Relaxed point defects in Hf3Ag4Ga4 (Immm)

Each is one defect in a periodic cell, named by the atoms that it adds and removes. Nearby atoms may have rearranged, and its site needn't be the most stable one. Unless it was free, the lattice is the bulk crystal's, which may come from another functional.

One Hf vacancy (Ag20Ga20Hf14), relaxed in r2SCAN:
54
Lattice="-6.2206 3.4437 -6.8742 -6.2206 3.4437 6.8742 -4.147 13.7748 0" pbc="T T T"
Hf -6.221 6.981 -5.284
Hf -10.367 13.682 -5.284
Ag -8.261 4.84 -4.512
Ag -8.321 8.939 -4.463
Ag -8.267 11.723 -4.463
Ag -8.327 15.823 -4.512
Ga -6.209 10.305 -3.955
Ga -10.38 10.357 -3.955
Ga -6.221 3.444 -3.875
Ga -8.337 6.873 -2.923
Ga -8.251 13.789 -2.923
Ag -6.235 5.509 -2.39
Ag -10.397 8.303 -2.374
Ag -6.262 8.275 -2.399
Ag -10.326 12.388 -2.399
Ag -6.191 12.359 -2.374
Ag -10.353 15.154 -2.39
Hf -4.136 3.447 -1.596
Hf -8.294 10.331 -1.601
Hf -12.452 17.215 -1.596
Ga -2.035 2.234 0
Ga -6.224 4.745 0
Ga -2.095 4.831 0
Hf -8.318 6.822 0
Hf -4.178 6.9 0
Ga -6.264 8.95 0
Ga -10.393 9.118 0
Ga -6.195 11.544 0
Ga -10.324 11.712 0
Hf -12.41 13.762 0
Hf -8.27 13.84 0
Ga -14.493 15.831 0
Ga -10.364 15.917 0
Ga -14.554 18.428 0
Hf -4.136 3.447 1.596
Hf -8.294 10.331 1.601
Hf -12.452 17.215 1.596
Ag -6.235 5.509 2.39
Ag -10.397 8.303 2.374
Ag -6.262 8.275 2.399
Ag -10.326 12.388 2.399
Ag -6.191 12.359 2.374
Ag -10.353 15.154 2.39
Ga -8.337 6.873 2.923
Ga -8.251 13.789 2.923
Ga -6.221 3.444 3.875
Ga -6.209 10.305 3.955
Ga -10.38 10.357 3.955
Ag -8.261 4.84 4.512
Ag -8.321 8.939 4.463
Ag -8.267 11.723 4.463
Ag -8.327 15.823 4.512
Hf -6.221 6.981 5.284
Hf -10.367 13.682 5.284
